Relaxed structures: I41/amd Sn(100) on Fm-3m YSb(100)

6 cells of Sn(100) on 6 of YSb(100), with [001] along [01-3]; the film is strained by +4.5% and −1.3% in the plane and −1.9% along its normal. The learned potential PET-MAD placed the film on the substrate, for up to three pairs of terminations. DFT then relaxed up to 6 Å on each side of the interface, with the rest of the substrate held and the rest of the film rigid, and the same atoms of each slab alone.

The interface (Sb24Sn48Y24), relaxed in r2SCAN+rVV10:
96
Lattice="4.3787 8.7574 0 -8.7574 8.7574 0 0 0 34.56" pbc="T T F"
Sb -0.003 0.008 6.964
Sb -4.381 4.386 6.964
Sb -0.003 4.386 6.964
Sb -4.381 8.765 6.964
Sb -0.003 8.765 6.964
Sb -4.381 13.144 6.964
Y -2.193 2.198 7.213
Y -6.572 6.577 7.213
Y -2.193 6.577 7.213
Y 2.186 6.577 7.213
Y -6.572 10.955 7.213
Y -2.193 10.955 7.213
Y 0.001 0.006 10.122
Y -4.378 4.385 10.122
Y 0.001 4.385 10.122
Y -4.378 8.764 10.122
Y 0.001 8.764 10.122
Y -4.378 13.142 10.122
Sb -2.191 2.196 10.202
Sb -6.569 6.575 10.202
Sb -2.191 6.575 10.202
Sb 2.188 6.575 10.202
Sb -6.569 10.953 10.202
Sb -2.191 10.953 10.202
Sb -4.358 4.379 13.246
Sb -0.012 4.388 13.229
Y -6.556 6.563 13.238
Sb -4.378 8.771 13.228
Y -6.572 10.952 13.234
Sb -4.372 17.503 13.238
Y -2.188 6.592 13.274
Y 2.182 6.578 13.261
Sb -0.001 8.765 13.268
Y 2.194 10.932 13.273
Y -2.183 10.956 13.264
Sb -4.382 13.144 13.256
Y -0.002 0.024 16.32
Y 0.023 4.399 16.275
Sb -6.566 6.59 16.299
Y -4.367 8.752 16.294
Sb -6.556 10.947 16.293
Y -0.027 13.12 16.321
Sb -2.153 2.215 16.381
Sb -2.208 6.56 16.408
Sb 2.21 6.564 16.352
Y 0.022 8.773 16.402
Sb -2.201 10.945 16.352
Y -4.363 13.133 16.364
Sn -5.862 6.409 19.221
Sn 0.805 6.547 19.235
Sn -1.866 7.904 19.203
Sn 2.166 9.391 19.218
Sn -7.019 10.766 19.227
Sn -0.497 10.702 19.324
Sn -2.869 12.414 19.444
Sn -0.655 3.779 19.497
Sn -3.402 4.708 19.497
Sn -5.609 13.526 19.549
Sn -4.014 16.677 19.55
Sn -4.447 9.319 19.588
Sn -1.629 1.786 22.016
Sn -2.474 6.649 21.971
Sn -1.034 9.495 22.148
Sn -3.687 10.775 22.116
Sn -4.755 15.218 22.108
Sn -0.072 4.892 22.173
Sn -5.211 7.75 22.153
Sn 1.34 7.711 22.153
Sn -7.654 9.445 22.165
Sn -6.225 12.259 22.236
Sn 0.375 12.343 22.183
Sn -2.249 13.679 22.205
Sn -0.659 3.69 25.02
Sn -3.426 4.767 25.023
Sn -5.767 6.609 25.02
Sn 0.801 6.609 25.02
Sn -1.967 7.686 25.023
Sn -4.308 9.528 25.02
Sn 2.26 9.528 25.02
Sn -7.075 10.605 25.023
Sn -0.507 10.605 25.023
Sn -2.848 12.447 25.02
Sn -5.616 13.524 25.023
Sn -4.156 16.444 25.023
Sn -1.441 2.129 27.688
Sn 0.019 5.048 27.688
Sn -2.629 6.337 27.695
Sn -5.09 7.967 27.688
Sn 1.479 7.967 27.688
Sn -7.737 9.256 27.695
Sn -1.169 9.256 27.695
Sn -3.63 10.886 27.688
Sn -6.278 12.175 27.695
Sn 0.29 12.175 27.695
Sn -2.17 13.805 27.688
Sn -4.818 15.094 27.695

The strained slab of I41/amd Sn(100) alone (Sn48), relaxed in r2SCAN+rVV10:
48
Lattice="4.3787 8.7574 0 -8.7574 8.7574 0 0 0 21.6" pbc="T T F"
Sn -0.775 3.462 6.677
Sn -3.287 4.993 6.683
Sn -5.885 6.381 6.674
Sn 0.687 6.377 6.675
Sn -1.822 7.913 6.686
Sn -4.42 9.3 6.678
Sn 2.146 9.297 6.676
Sn -6.939 10.829 6.684
Sn -0.361 10.833 6.68
Sn -2.959 12.213 6.677
Sn -5.47 13.751 6.679
Sn -4.016 16.672 6.681
Sn -1.546 1.931 9.341
Sn -0.083 4.849 9.343
Sn -2.52 6.526 9.35
Sn -5.193 7.767 9.341
Sn 1.371 7.767 9.344
Sn -7.627 9.449 9.348
Sn -1.057 9.45 9.348
Sn -3.733 10.682 9.344
Sn -6.163 12.368 9.344
Sn 0.399 12.366 9.346
Sn -2.277 13.607 9.342
Sn -4.71 15.291 9.346
Sn -0.652 3.686 12.251
Sn -3.42 4.763 12.254
Sn -5.761 6.605 12.251
Sn 0.807 6.605 12.251
Sn -1.96 7.683 12.254
Sn -4.301 9.524 12.251
Sn 2.267 9.524 12.251
Sn -7.069 10.602 12.254
Sn -0.501 10.602 12.254
Sn -2.842 12.443 12.251
Sn -5.609 13.521 12.254
Sn -4.15 16.44 12.254
Sn -1.434 2.125 14.918
Sn 0.026 5.044 14.918
Sn -2.623 6.333 14.926
Sn -5.083 7.963 14.918
Sn 1.485 7.963 14.918
Sn -7.731 9.252 14.926
Sn -1.163 9.252 14.926
Sn -3.623 10.883 14.918
Sn -6.271 12.171 14.926
Sn 0.297 12.171 14.926
Sn -2.164 13.802 14.918
Sn -4.812 15.091 14.926
